Relaxed structures from a DFT study of these cases:
- an O vacancy with 2 N in place of 2 O beside it near the interface of amorphous SiO2 on amorphous InGaZnO4 (model 2)
- an O vacancy near the interface of amorphous SiO2 on amorphous InGaZnO4 (model 2)

They can include metastable forms and reference structures, such as a clean host or a free molecule. Learned potentials proposed many of the starting structures, and made any amorphous part.

A periodic cell (Ga20In20N2O147Si35Zn20, charge +3, net moment 1 μB), relaxed in r2SCAN:
244
Lattice="11 0 0 0 11 0 0 0 26.7144" pbc="T T T"
In 8.337 5.7 0.044
In 10.978 9.011 0.086
Zn 8.968 1.174 0.207
O 6.942 1.417 0.152
O 3.509 9.044 0.153
O 7.203 3.903 0.544
Zn 10.702 3.5 0.584
O 6.707 6.864 0.756
Zn 5.824 0.102 0.867
O 6.736 9.427 0.926
Ga 2.525 10.499 1.072
O 9.652 10.56 1.053
Zn 2.64 7.549 1.214
O 9.736 7.853 1.36
Zn 2.329 2.557 1.635
O 3.923 6.225 1.679
O 4.195 0.056 1.78
O 9.528 2.396 1.807
O 1.427 9.174 1.82
O 0.987 4.078 1.987
O 1.578 0.85 2.119
O 9.046 5.319 2.076
Zn 10.689 6.507 2.307
In 8.409 9.179 2.291
Zn 10.549 0.742 2.429
In 7.862 3.414 2.575
In 5.69 6.63 2.571
O 1.451 6.818 2.941
O 3.431 3.283 2.982
In 2.796 5.226 3.154
O 6.57 2.006 3.41
Ga 4.542 10.252 3.423
O 7.42 7.618 3.486
O 8.97 10.822 3.535
O 6.728 5.051 3.631
Ga 1.579 8.566 3.629
In 0.043 3.58 3.755
Ga 8.465 5.962 3.812
O 3.487 8.775 3.761
O 6.343 10.149 3.764
Zn 4.759 2.389 3.975
Zn 1.904 0.76 4.13
O 0.191 1.621 4.288
O 9.134 4.024 4.388
O 4.402 6.247 4.405
O 10.021 6.72 4.42
O 3.806 0.604 4.481
Ga 7.274 0.647 4.454
O 0.818 9.988 4.604
Zn 10.086 0.074 5.145
O 1.498 4.635 5.066
Zn 6.829 8.619 5.146
Ga 5.707 5.142 5.301
Ga 3.674 7.69 5.454
O 1.736 7.779 5.55
O 4.548 3.64 5.585
O 8.619 1.255 5.652
O 5.009 8.953 6.039
Ga 2.745 3.706 6.139
In 0.193 6.313 6.079
O 8.233 9.528 6.143
O 6.165 0.872 6.165
O 6.589 6.682 6.184
O 7.032 4.173 6.346
In 9.013 3.21 6.376
O 2.489 1.854 6.496
Ga 1.035 9.444 6.453
In 4.275 10.976 6.465
O 10.955 10.976 6.908
Zn 6.079 2.632 7.019
O 3.902 6.644 7.026
O 9.477 5.271 7.132
Zn 7.817 0.339 7.317
O 2.61 9.921 7.252
Ga 0.877 1.455 7.419
O 10.857 2.967 7.385
Ga 7.659 5.708 7.366
O 10.76 8.338 7.448
Zn 5.487 7.685 7.563
Ga 8.93 8.759 7.625
O 2.748 4.17 7.919
O 7.99 2.256 8.118
O 0.948 6.095 8.119
Zn 3.302 2.299 8.431
Ga 2.836 6.033 8.377
O 8.051 7.338 8.454
O 4.513 0.394 8.552
Zn 10.928 4.507 8.55
O 5.177 2.856 8.696
O 8.284 10.072 8.835
O 1.704 1.412 9.115
N 7.095 5.068 9.184
Ga 0.551 7.846 9.185
In 3.473 9.653 9.174
O 5.265 8.446 9.286
O 2.41 7.808 9.384
Ga 5.382 4.392 9.681
Ga 8.616 2.663 9.79
N 4.182 5.851 9.821
Ga 8.673 6.069 9.887
O 9.99 1.495 10.134
O 9.586 4.321 10.137
Zn 9.724 10.576 10.091
O 10.241 7.055 10.197
O 0.362 9.545 10.154
In 5.251 1.326 10.343
In 7.006 8.862 10.346
Ga 0.706 2.025 10.513
O 1.265 3.788 10.857
O 3.501 10.766 11.024
O 7.317 2.235 11.069
O 4.582 3.329 11.11
Ga 3.951 7.13 11.225
O 7.87 6.997 11.286
O 6.079 10.636 11.269
O 8.655 9.666 11.586
Ga 2.935 3.971 11.681
In 1.584 10.181 11.702
Zn 10.756 4.71 11.837
O 0.95 1.159 12.101
O 5.47 7.941 12.089
O 2.84 8.343 12.12
In 9.793 7.955 12.192
O 3.215 5.726 12.326
In 7.507 0.246 12.598
Zn 7.192 3.259 12.71
O 10.973 6.335 12.742
In 4.415 9.775 12.759
In 6.872 6.632 13.06
Zn 1.625 7.131 13.145
O 0.443 9.049 13.289
O 2.684 3.394 13.397
O 8.049 4.801 13.421
O 6.161 1.933 13.516
O 10.353 3.588 13.584
O 9.033 0.795 13.757
O 2.544 10.509 13.752
In 0.965 2.193 13.875
O 8.473 7.617 13.942
O 5.78 10.564 14.134
In 3.466 5.048 14.372
Si 9.185 4.226 14.544
O 5.362 6.154 14.456
Si 1.236 9.896 14.467
Si 5.677 1.065 14.809
O 0.238 0.12 14.898
Si 9.596 0.112 15.091
O 2.234 6.581 15.058
O 4.197 1.487 15.304
O 8.269 3.151 15.336
Si 8.314 8.211 15.449
O 8.948 9.675 15.38
O 4.13 8.241 15.617
O 1.69 2.538 15.701
O 9.771 5.196 15.703
Si 5.374 7.21 15.745
O 6.707 8.089 15.726
O 1.554 9.003 15.76
O 6.706 1.219 16.056
Si 2.606 7.822 16.073
Si 3.19 2.396 16.182
O 3.929 3.963 16.189
O 9.344 1.013 16.392
Si 8.073 1.998 16.465
O 9.014 7.432 16.651
O 5.139 6.212 16.988
Si 9.398 5.937 17.124
Si 4.677 4.739 17.482
O 2.611 7.544 17.639
O 3.142 1.928 17.701
O 5.931 3.869 17.913
O 8.152 5.21 17.854
O 8.103 2.573 17.96
O 10.574 6.088 18.207
O 0.73 0.778 18.43
Si 7.433 3.923 18.53
O 3.615 4.847 18.656
Si 1.994 1.764 18.83
Si 2.588 7.928 19.223
O 1.388 3.191 19.279
O 9.843 9.767 19.271
O 2.998 9.462 19.488
Si 10.836 0.04 19.585
Si 10.867 6.537 19.755
O 1.124 7.541 19.752
O 2.867 1.081 20.012
O 3.635 7.036 20.047
O 7.438 3.931 20.135
Si 3.793 5.445 20.169
O 9.903 1.125 20.369
O 9.688 7.414 20.453
O 0.152 5.159 20.57
Si 9.275 8.976 20.62
O 0.94 10.486 20.645
Si 2.538 10.599 20.562
Si 1.268 3.983 20.689
O 5.276 5.227 20.681
O 7.681 9.022 20.978
O 2.678 4.705 21.06
Si 6.515 4.479 21.363
Si 9.363 0.579 21.807
O 0.978 2.85 21.805
O 7.741 0.521 21.907
O 9.796 9.967 21.859
O 3.149 10.471 22.024
O 5.901 3.275 22.25
O 7.329 5.543 22.234
Si 7.207 9.995 22.218
O 5.615 9.864 22.305
O 10.002 1.513 22.959
Si 4.387 10.614 23.023
Si 0.429 2.249 23.186
O 4.869 1.116 23.359
O 9.574 4.953 23.407
O 8.867 7.399 23.418
Si 8.245 5.891 23.511
Si 5.302 2.642 23.589
O 7.781 9.702 23.724
O 1.346 1.191 24.031
O 3.939 3.369 24.165
O 0.446 3.459 24.253
O 0.89 6.004 24.284
Si 8.832 8.678 24.405
O 3.913 9.941 24.412
Si 10.742 4.875 24.491
O 6.437 2.815 24.754
O 3.159 7.365 24.807
O 7.496 5.641 24.896
O 10.24 9.265 24.902
Si 2.013 6.37 25.386
Si 3.979 8.653 25.367
O 5.548 8.262 25.467
Si 1.163 1.244 25.645
Si 3.43 3.519 25.686
O 8.146 8.167 25.82
O 2.717 4.954 25.907
O 10.194 4.896 26.048
O 10.744 1.798 26.216
O 2.341 2.351 26.243
O 1.48 10.784 26.269
Si 6.319 2.878 26.364
Si 6.711 8.203 26.548
O 1.258 7.136 26.606
O 4.715 3.157 26.666

A periodic cell (Ga20In20N2O147Si35Zn20, charge +4), relaxed in r2SCAN:
244
Lattice="11 0 0 0 11 0 0 0 26.7144" pbc="T T T"
In 0.024 8.991 0.032
O 7.029 1.456 0.142
In 8.447 5.783 0.085
Zn 9.045 1.13 0.183
O 3.531 9.001 0.167
Zn 10.765 3.481 0.547
O 7.261 3.953 0.542
O 6.749 6.89 0.743
Zn 5.905 0.159 0.886
O 6.792 9.461 0.899
O 9.744 10.509 1.014
Ga 2.575 10.475 1.083
Zn 2.676 7.54 1.25
O 9.746 7.752 1.248
Zn 2.388 2.478 1.642
O 3.965 6.195 1.659
O 4.258 0.025 1.765
O 9.613 2.376 1.818
O 1.447 9.153 1.831
O 1.072 4.03 1.964
O 9.139 5.254 2.085
O 1.647 0.789 2.197
In 8.472 9.138 2.228
Zn 10.752 6.525 2.302
Zn 10.579 0.658 2.423
In 7.896 3.369 2.533
In 5.749 6.565 2.555
O 1.527 6.813 2.926
O 3.511 3.213 2.97
In 2.833 5.153 3.103
O 6.637 1.907 3.322
O 7.504 7.56 3.429
Ga 4.585 10.194 3.405
O 8.99 10.704 3.548
O 6.779 4.988 3.64
In 10.997 3.523 3.652
Ga 1.625 8.57 3.658
O 3.533 8.71 3.71
O 6.383 10.069 3.748
Ga 8.532 5.916 3.781
Zn 4.847 2.291 3.935
O 0.154 1.567 4.226
Zn 1.937 0.811 4.293
O 10.129 6.653 4.347
Ga 7.345 0.567 4.388
O 9.125 3.945 4.398
O 4.44 6.164 4.375
O 3.869 0.541 4.468
O 0.87 9.953 4.683
O 1.589 4.533 4.973
Zn 10.157 0.008 5.126
Zn 6.887 8.578 5.091
Ga 5.744 5.08 5.312
Ga 3.739 7.632 5.415
O 8.667 1.144 5.621
O 4.668 3.515 5.567
O 1.803 7.752 5.558
Ga 2.819 3.514 6.013
In 0.408 6.176 5.961
O 6.677 6.687 6.032
O 5.032 8.913 5.98
O 6.194 0.817 6.123
O 2.298 1.732 6.218
O 8.236 9.323 6.295
In 9.055 3.09 6.386
O 7.109 4.204 6.522
In 4.316 10.925 6.461
Ga 1.032 9.391 6.559
O 9.693 5.273 6.884
O 10.961 10.941 6.948
Ga 7.96 5.8 7.007
O 4.05 6.552 6.968
Zn 6.126 2.552 7.112
Zn 7.845 0.103 7.247
O 2.653 9.86 7.278
Ga 0.856 1.473 7.43
O 10.831 2.993 7.49
Zn 5.57 7.675 7.523
O 10.808 8.292 7.668
O 2.899 3.971 7.782
Ga 8.951 8.566 7.792
O 7.946 1.941 7.998
O 1.189 6.05 8.02
Ga 3.016 5.782 8.262
O 4.398 0.609 8.518
O 8.019 6.959 8.454
Zn 10.786 4.68 8.633
Zn 3.344 2.375 8.734
O 5.508 3.005 8.869
O 8.271 9.855 8.944
O 1.652 1.421 9.116
O 5.363 8.718 9.066
In 3.494 9.708 9.184
Ga 0.578 7.598 9.344
Ga 8.454 2.446 9.673
O 9.037 4.187 9.651
O 2.406 7.915 9.701
N 4.098 5.827 9.829
O 10.43 6.247 9.971
O 9.908 1.391 10.071
Ga 5.266 4.38 10.062
Ga 8.481 5.926 10.057
Zn 9.642 10.499 10.211
In 5.263 1.319 10.346
Ga 0.582 1.988 10.5
In 6.873 8.973 10.484
O 0.015 9.11 10.577
O 3.991 3.046 10.808
O 0.981 3.799 10.828
O 3.374 10.697 11.023
O 7.267 2.089 11.074
N 6.736 4.998 11.079
Ga 3.698 7.184 11.157
O 8.113 7.329 11.192
O 5.939 10.688 11.384
Ga 2.663 3.985 11.657
O 8.511 9.897 11.746
In 1.512 10.107 11.771
O 5.387 7.955 11.888
Zn 10.826 4.908 11.953
O 0.861 1.124 12.083
O 3.02 5.734 12.245
Zn 7.06 3.53 12.447
In 9.7 8.253 12.38
O 2.816 8.374 12.371
In 7.433 0.455 12.682
O 10.899 6.592 12.697
In 6.805 6.509 12.772
In 4.366 9.814 12.834
O 2.555 3.475 13.397
Zn 1.508 7.283 13.351
O 6.171 2.204 13.508
O 8.074 4.813 13.511
O 0.405 9.155 13.462
O 10.402 3.688 13.558
O 9.029 0.904 13.839
O 2.489 10.654 13.819
In 0.895 2.179 13.882
O 8.284 7.578 13.878
O 5.719 10.8 14.107
In 3.412 5.143 14.318
O 5.293 6.265 14.328
Si 9.219 4.244 14.569
Si 1.225 10.033 14.597
Si 5.615 1.309 14.769
O 0.188 0.224 15.026
Si 9.53 0.122 15.137
O 2.177 6.645 15.13
O 4.114 1.688 15.21
O 8.971 9.618 15.194
O 8.468 3.123 15.437
Si 8.215 8.211 15.373
O 4.083 8.325 15.539
Si 5.335 7.291 15.636
O 1.605 2.637 15.706
O 9.826 5.262 15.685
O 6.625 8.226 15.699
O 1.562 9.111 15.863
O 6.593 1.43 16.049
Si 2.604 7.905 16.113
Si 3.115 2.532 16.159
O 3.849 4.092 16.176
O 9.139 0.832 16.519
Si 8.037 2.007 16.52
O 8.913 7.449 16.59
O 5.117 6.297 16.888
Si 9.399 5.992 17.09
Si 4.66 4.849 17.444
O 3.128 2.008 17.662
O 2.683 7.623 17.673
O 5.924 3.984 17.863
O 8.202 5.22 17.851
O 8.046 2.583 18.013
O 10.579 6.217 18.162
O 0.737 0.837 18.422
Si 7.415 3.975 18.516
O 3.641 4.959 18.658
Si 2.002 1.831 18.808
O 1.385 3.25 19.263
Si 2.609 7.998 19.256
O 9.875 9.822 19.263
O 3.004 9.534 19.526
Si 10.844 0.11 19.578
Si 10.874 6.603 19.722
O 1.134 7.604 19.753
O 2.885 1.158 19.988
O 7.401 3.992 20.121
O 3.643 7.112 20.104
Si 3.792 5.516 20.188
O 9.893 1.178 20.365
O 9.692 7.466 20.439
O 0.139 5.213 20.527
Si 9.289 9.025 20.593
Si 2.554 10.691 20.574
Si 1.258 4.042 20.67
O 0.95 10.594 20.666
O 5.252 5.277 20.753
O 2.66 4.767 21.05
O 7.697 9.083 20.963
Si 6.497 4.493 21.369
Si 9.376 0.628 21.806
O 0.974 2.91 21.797
O 9.814 10.009 21.845
O 7.755 0.565 21.928
O 3.174 10.589 22.037
O 5.907 3.257 22.234
Si 7.217 10.036 22.212
O 7.331 5.516 22.275
O 5.628 9.886 22.323
O 10.038 1.531 22.966
Si 4.407 10.642 23.049
Si 0.468 2.27 23.176
O 9.617 4.966 23.413
O 8.866 7.408 23.387
O 4.936 1.111 23.456
Si 8.281 5.891 23.505
Si 5.348 2.654 23.601
O 7.819 9.725 23.707
O 1.394 1.206 24.016
O 3.984 3.38 24.177
O 0.483 3.46 24.269
O 0.936 6.006 24.289
Si 8.866 8.689 24.373
O 3.9 9.927 24.411
Si 10.789 4.88 24.495
O 6.501 2.879 24.745
O 3.21 7.339 24.811
O 10.298 9.231 24.844
O 7.577 5.666 24.929
Si 2.062 6.353 25.393
Si 4.004 8.641 25.363
O 5.58 8.286 25.454
Si 1.228 1.237 25.631
Si 3.486 3.515 25.7
O 8.175 8.193 25.792
O 2.751 4.938 25.929
O 10.248 4.901 26.055
O 10.808 1.781 26.212
O 2.406 2.331 26.254
O 1.544 10.782 26.275
Si 6.391 2.919 26.356
Si 6.745 8.231 26.531
O 1.312 7.13 26.615
O 4.78 3.161 26.672

A periodic cell (Ga20In20N2O147Si35Zn20, charge +4), relaxed in r2SCAN:
244
Lattice="11 0 0 0 11 0 0 0 26.7144" pbc="T T T"
In 8.291 5.677 0.085
O 1.279 6.922 0.123
In 10.909 9.086 0.069
O 3.565 9.176 0.113
Zn 8.933 1.115 0.204
O 6.951 1.383 0.183
Zn 10.659 3.418 0.563
O 7.189 3.878 0.582
O 6.676 6.868 0.735
Zn 5.804 0.087 0.924
O 6.727 9.424 0.94
O 9.659 10.549 1.029
Ga 2.494 10.562 1.068
Zn 2.783 7.712 1.155
O 9.798 7.826 1.349
Zn 2.307 2.574 1.65
O 3.864 6.305 1.713
Zn 10.954 6.299 1.681
O 4.151 0.122 1.809
O 1.485 9.126 1.786
O 9.536 2.446 1.907
O 0.927 4.188 1.942
O 1.511 0.871 2.099
O 9.069 5.344 2.145
In 8.458 9.188 2.273
Zn 10.443 0.697 2.466
In 7.817 3.449 2.644
In 5.686 6.665 2.571
O 3.397 3.352 2.959
In 2.712 5.289 3.146
O 1.097 6.735 3.273
O 6.505 2.025 3.431
O 7.414 7.667 3.437
Ga 4.454 10.303 3.454
In 10.929 3.525 3.649
O 6.719 5.089 3.639
Ga 1.512 8.558 3.598
O 8.809 10.821 3.562
O 3.439 8.782 3.737
Ga 8.491 6.058 3.839
O 6.209 10.162 3.876
Zn 4.689 2.409 3.973
Zn 1.815 0.727 4.097
O 0.152 1.631 4.316
O 4.352 6.272 4.363
O 3.693 0.635 4.52
Ga 7.233 0.644 4.463
O 9.157 4.117 4.499
O 0.748 9.98 4.545
O 1.512 4.578 5.037
Zn 9.956 0.173 5.142
O 9.461 6.788 5.208
Zn 6.796 8.632 5.158
Ga 5.658 5.186 5.271
Ga 3.668 7.738 5.409
O 4.516 3.666 5.603
O 1.75 7.858 5.575
O 8.488 1.386 5.673
In 0.349 6.309 5.68
O 6.485 6.784 6.075
Ga 2.74 3.706 6.164
O 4.92 8.973 6.158
O 8.118 9.635 6.171
O 6.042 0.917 6.269
O 6.935 4.266 6.432
Ga 0.929 9.521 6.404
In 8.88 3.278 6.459
In 4.181 10.992 6.508
O 2.466 1.904 6.597
O 10.897 0.063 6.879
O 3.818 6.593 6.931
Zn 5.979 2.687 7.074
Zn 7.762 0.409 7.33
O 2.498 9.877 7.266
Ga 0.79 1.54 7.39
O 10.786 3.079 7.352
Ga 7.427 5.888 7.35
O 10.742 8.482 7.506
Ga 8.916 8.824 7.557
Zn 5.245 7.75 7.696
O 0.741 6.106 7.85
O 2.705 4.213 7.996
O 8.98 5.185 8.001
Ga 2.589 6.045 8.102
O 7.959 2.286 8.196
Zn 3.24 2.313 8.52
O 7.95 7.504 8.522
O 4.212 0.369 8.609
Zn 10.97 4.493 8.623
O 5.159 2.769 8.817
N 5.872 6.078 8.75
O 8.364 10.124 8.83
O 1.546 1.484 9.128
Ga 0.588 7.867 9.084
In 3.145 9.659 9.224
O 2.449 7.443 9.398
O 4.962 8.52 9.55
Ga 8.93 6.13 9.679
Ga 8.609 2.804 9.802
N 5.313 5.75 9.791
O 0.709 9.643 9.996
Zn 9.819 10.555 10.043
Ga 5.564 3.862 10.221
O 10.369 7.157 10.204
In 7.051 8.852 10.215
O 9.631 4.362 10.278
In 4.964 1.04 10.418
O 9.824 1.513 10.373
Ga 0.587 2.036 10.564
O 1.169 3.812 10.8
O 7.142 3.173 10.935
Ga 4.165 7.209 10.94
O 6.453 10.8 11.009
O 7.923 6.805 11.129
O 4.27 2.924 11.213
O 3.586 10.607 11.199
O 8.78 9.536 11.538
Ga 2.812 3.964 11.629
In 1.609 10.198 11.804
Zn 10.687 4.636 11.94
O 3.566 5.636 12.018
O 1.02 1.183 12.13
O 5.624 7.996 12.08
O 2.901 8.21 12.055
In 9.825 7.849 12.213
In 7.555 10.916 12.693
O 0.028 6.273 12.782
Zn 7.312 3.258 12.864
In 6.949 6.567 12.939
Zn 1.688 7.074 13.031
In 4.342 9.495 13.002
O 0.459 9.024 13.267
O 6.315 1.817 13.41
O 2.464 3.622 13.384
O 10.322 3.499 13.635
O 8.127 4.829 13.552
O 9.033 0.678 13.788
O 2.556 10.402 13.839
In 0.963 2.193 13.923
O 8.466 7.628 13.902
O 5.806 10.511 14.078
In 3.598 5.092 14.226
O 5.443 6.177 14.377
Si 1.209 9.818 14.514
Si 9.229 4.191 14.645
Si 5.741 1.041 14.731
O 0.259 0.074 14.93
O 2.306 6.547 14.959
Si 9.622 0.046 15.138
O 4.269 1.54 15.171
O 8.274 3.121 15.402
Si 8.324 8.156 15.441
O 9.042 9.585 15.439
O 4.14 8.245 15.463
O 1.767 2.466 15.705
Si 5.416 7.232 15.667
O 6.71 8.161 15.678
O 9.903 5.102 15.787
O 1.505 8.887 15.775
O 6.732 1.147 16.005
Si 2.638 7.763 16.012
Si 3.287 2.42 16.131
O 4.008 3.989 16.098
O 9.359 0.965 16.417
Si 8.073 1.93 16.495
O 8.929 7.29 16.622
O 5.178 6.241 16.904
Si 9.472 5.874 17.174
Si 4.739 4.76 17.415
O 2.737 7.509 17.573
O 3.272 1.978 17.658
O 6.009 3.917 17.85
O 8.053 2.45 18.002
O 8.314 5.082 17.958
O 10.672 6.171 18.186
O 0.83 0.815 18.363
Si 7.47 3.844 18.567
O 3.685 4.859 18.595
Si 2.099 1.792 18.776
Si 2.714 7.927 19.16
O 9.927 9.804 19.212
O 1.48 3.201 19.265
O 3.103 9.471 19.384
Si 10.93 0.072 19.521
Si 10.977 6.573 19.745
O 1.266 7.534 19.72
O 2.975 1.089 19.938
O 3.781 7.05 19.972
Si 3.876 5.453 20.114
O 7.44 3.811 20.166
O 10.009 1.166 20.31
O 9.82 7.467 20.446
O 0.219 5.173 20.536
Si 2.639 10.602 20.467
O 5.341 5.184 20.644
Si 9.377 9.022 20.579
O 1.043 10.49 20.554
Si 1.343 4.006 20.669
O 7.785 9.042 20.936
O 2.745 4.755 21.012
Si 6.528 4.404 21.379
Si 9.433 0.625 21.74
O 7.811 0.542 21.831
O 1.065 2.907 21.821
O 9.895 10.025 21.802
O 3.254 10.47 21.922
Si 7.299 10.012 22.175
O 5.871 3.226 22.265
O 7.345 5.454 22.258
O 5.71 9.842 22.271
O 10.034 1.58 22.895
Si 4.455 10.565 22.965
Si 0.462 2.289 23.173
O 4.933 1.041 23.405
O 8.8 7.385 23.392
O 9.591 4.965 23.454
Si 8.235 5.868 23.531
Si 5.319 2.581 23.616
O 7.886 9.751 23.682
O 1.336 1.196 24.025
O 3.937 3.275 24.19
O 0.456 3.465 24.284
O 3.883 9.836 24.286
O 0.897 6.002 24.412
Si 8.862 8.662 24.379
Si 10.742 4.875 24.545
O 6.45 2.797 24.781
O 10.312 9.149 24.843
O 7.494 5.627 24.924
O 3.126 7.33 24.989
Si 3.992 8.657 25.349
O 5.558 8.271 25.45
Si 2.027 6.272 25.528
Si 1.126 1.222 25.633
Si 3.442 3.422 25.71
O 8.15 8.212 25.809
O 2.757 4.86 25.96
O 10.181 4.891 26.11
O 10.698 1.769 26.202
O 2.317 2.292 26.266
O 1.436 10.76 26.258
Si 6.327 2.838 26.392
Si 6.718 8.222 26.539
O 4.716 3.061 26.695

A periodic cell (Ga20In20N2O147Si35Zn20, charge +4), relaxed in r2SCAN:
244
Lattice="11 0 0 0 11 0 0 0 26.7144" pbc="T T T"
In 8.377 5.692 0.036
In 0.053 9.011 0.082
Zn 9.052 1.139 0.213
O 7.017 1.405 0.179
O 3.565 8.992 0.186
Zn 10.75 3.496 0.58
O 7.262 3.893 0.552
O 6.726 6.845 0.747
Zn 5.903 0.097 0.911
O 6.834 9.426 0.925
Ga 2.604 10.476 1.117
O 9.789 10.553 1.082
Zn 2.682 7.523 1.246
O 9.803 7.869 1.377
Zn 2.362 2.497 1.656
O 3.955 6.181 1.699
O 4.279 0.002 1.827
O 9.586 2.384 1.819
O 1.51 9.142 1.851
O 1.054 4.019 1.998
O 9.127 5.311 2.054
O 1.667 0.796 2.224
Zn 10.733 6.524 2.34
In 8.472 9.181 2.317
Zn 10.565 0.691 2.495
In 7.886 3.366 2.573
In 5.73 6.606 2.574
O 1.526 6.8 2.904
O 3.491 3.216 2.987
In 2.828 5.162 3.17
O 6.622 1.948 3.449
O 7.484 7.571 3.45
Ga 4.611 10.179 3.476
O 6.766 5.009 3.587
O 8.98 10.814 3.554
In 0.048 3.53 3.739
Ga 1.697 8.53 3.67
Ga 8.524 5.927 3.794
O 3.601 8.671 3.763
O 6.413 10.101 3.834
Zn 4.794 2.277 3.982
O 0.132 1.534 4.227
Zn 1.935 0.777 4.328
O 9.146 3.994 4.367
O 4.427 6.149 4.441
O 10.119 6.641 4.398
Ga 7.338 0.614 4.524
O 3.891 0.513 4.551
O 0.936 9.936 4.649
O 1.538 4.572 5.031
Zn 6.929 8.562 5.145
Zn 10.022 10.863 5.209
Ga 5.754 5.055 5.262
Ga 3.751 7.576 5.535
O 1.838 7.678 5.541
O 4.58 3.53 5.588
O 8.664 1.24 5.741
O 8.511 9.407 5.941
Ga 2.756 3.552 6.076
In 0.288 6.259 6.12
O 6.674 6.678 6.073
O 5.086 8.858 6.053
O 2.267 1.744 6.197
O 6.217 0.822 6.274
O 7.059 4.157 6.311
In 9.028 3.229 6.378
Ga 1.139 9.385 6.478
In 4.36 10.873 6.55
O 10.988 10.879 6.918
Zn 6.038 2.649 7.056
O 9.562 5.312 7.081
O 4.003 6.52 7.148
Ga 7.763 5.76 7.248
Ga 0.812 1.452 7.348
O 2.727 9.724 7.294
Zn 7.882 0.495 7.438
O 10.821 2.98 7.418
O 10.93 8.24 7.456
Ga 9.144 8.821 7.525
Zn 5.601 7.574 7.574
O 2.68 3.974 7.856
O 7.936 2.372 8.15
O 1.118 6.044 8.225
O 8.16 7.479 8.375
Ga 3.014 5.76 8.507
O 4.311 0.467 8.614
O 5.155 2.933 8.712
Zn 0.063 4.453 8.686
O 8.508 10.153 8.698
Zn 3.266 2.337 8.768
O 1.541 1.403 9.05
N 7.103 5.292 8.984
O 5.439 8.586 9.141
Ga 0.694 7.764 9.247
In 3.565 9.549 9.238
O 2.603 7.664 9.646
Ga 5.644 4.382 9.738
Ga 8.443 2.87 9.838
Ga 8.677 6.17 9.813
O 0.513 9.569 10.035
O 9.504 4.437 10.102
In 7.195 8.979 10.1
Zn 9.852 10.651 10.089
N 4.03 5.336 10.181
O 10.297 7.077 10.228
O 9.759 1.617 10.287
Ga 0.576 2.045 10.477
In 5.018 1.138 10.566
O 3.535 2.49 10.73
O 1.045 3.851 10.717
O 6.857 3.196 10.875
O 6.572 10.922 10.893
O 7.812 7.085 11.195
O 3.695 10.446 11.203
Ga 3.681 6.998 11.251
Ga 2.857 4.093 11.389
O 8.766 9.649 11.496
In 1.618 10.129 11.71
Zn 10.637 4.728 11.827
O 0.871 1.079 12.004
O 5.229 7.816 12.105
In 9.727 7.932 12.208
O 2.605 8.249 12.314
O 2.813 5.746 12.42
In 7.495 10.925 12.694
Zn 7.13 3.314 12.803
O 10.734 6.277 12.887
In 6.775 6.609 12.931
O 2.743 3.328 13.143
In 4.189 9.405 13.151
O 6.129 1.845 13.329
Zn 1.416 7.008 13.278
O 0.271 9.102 13.277
O 8.069 4.856 13.412
O 10.34 3.541 13.547
In 1.019 2.176 13.725
O 8.95 0.746 13.765
O 8.263 7.751 13.85
O 2.421 10.509 13.819
O 5.739 10.517 14.046
In 3.318 4.925 14.322
O 5.297 6.05 14.381
Si 9.203 4.233 14.511
Si 1.087 9.864 14.476
Si 5.637 1.059 14.683
O 0.159 0.106 14.967
Si 9.521 0.101 15.12
O 4.158 1.466 15.183
O 2.127 6.43 15.167
O 8.226 3.169 15.268
O 4.011 8.175 15.39
Si 8.174 8.217 15.409
O 8.816 9.684 15.419
O 1.727 2.664 15.528
Si 5.277 7.137 15.631
O 9.808 5.145 15.705
O 6.569 8.075 15.698
O 1.429 8.886 15.703
O 6.65 1.251 15.929
Si 2.519 7.749 16.045
Si 3.176 2.375 16.103
O 3.936 3.912 16.156
O 9.265 1.028 16.394
Si 8.007 2.024 16.405
O 8.915 7.375 16.535
O 5 6.222 16.917
Si 9.383 5.93 17.083
Si 4.624 4.738 17.445
O 3.049 1.836 17.586
O 2.676 7.629 17.616
O 8.165 5.198 17.848
O 8.011 2.568 17.907
O 5.907 3.933 17.893
O 10.555 6.163 18.157
O 0.697 0.738 18.426
Si 7.406 3.932 18.509
O 3.58 4.821 18.636
Si 1.969 1.721 18.789
O 1.386 3.154 19.247
Si 2.617 7.927 19.22
O 9.851 9.736 19.303
O 3.029 9.449 19.532
Si 10.833 0.015 19.609
Si 10.875 6.532 19.72
O 1.147 7.519 19.716
O 2.884 1.069 19.953
O 3.656 7.007 20.022
O 7.424 3.908 20.112
Si 3.783 5.413 20.154
O 9.9 1.095 20.399
O 0.145 5.127 20.497
O 9.715 7.389 20.473
Si 2.562 10.609 20.569
Si 1.257 3.952 20.655
O 5.256 5.174 20.69
Si 9.291 8.945 20.652
O 0.963 10.495 20.663
O 2.658 4.684 21.039
O 7.701 8.991 21.025
Si 6.517 4.446 21.353
Si 9.386 0.548 21.845
O 0.973 2.83 21.789
O 9.824 9.935 21.889
O 7.766 0.488 21.966
O 3.186 10.534 22.031
O 7.355 5.508 22.213
O 5.94 3.24 22.262
Si 7.226 9.962 22.265
O 5.635 9.831 22.36
O 10.045 1.473 22.993
Si 4.409 10.606 23.055
Si 0.47 2.225 23.188
O 4.922 1.088 23.427
O 9.62 4.932 23.397
O 8.896 7.368 23.411
Si 8.282 5.857 23.478
Si 5.355 2.62 23.612
O 7.814 9.66 23.767
O 1.402 1.18 24.045
O 3.998 3.358 24.192
O 0.492 3.44 24.251
O 0.942 5.984 24.297
Si 8.886 8.636 24.414
O 3.9 9.912 24.427
Si 10.79 4.857 24.485
O 6.501 2.801 24.768
O 3.233 7.322 24.834
O 7.534 5.601 24.873
O 10.294 9.218 24.903
Si 2.066 6.343 25.4
Si 4.029 8.628 25.38
O 5.613 8.299 25.472
Si 1.232 1.231 25.659
Si 3.492 3.502 25.712
O 8.209 8.091 25.83
O 2.76 4.927 25.936
O 10.229 4.88 26.04
O 10.815 1.787 26.232
O 2.407 2.327 26.272
O 1.558 10.78 26.314
Si 6.382 2.859 26.376
O 1.315 7.126 26.616
Si 6.771 8.195 26.557
O 4.779 3.135 26.689
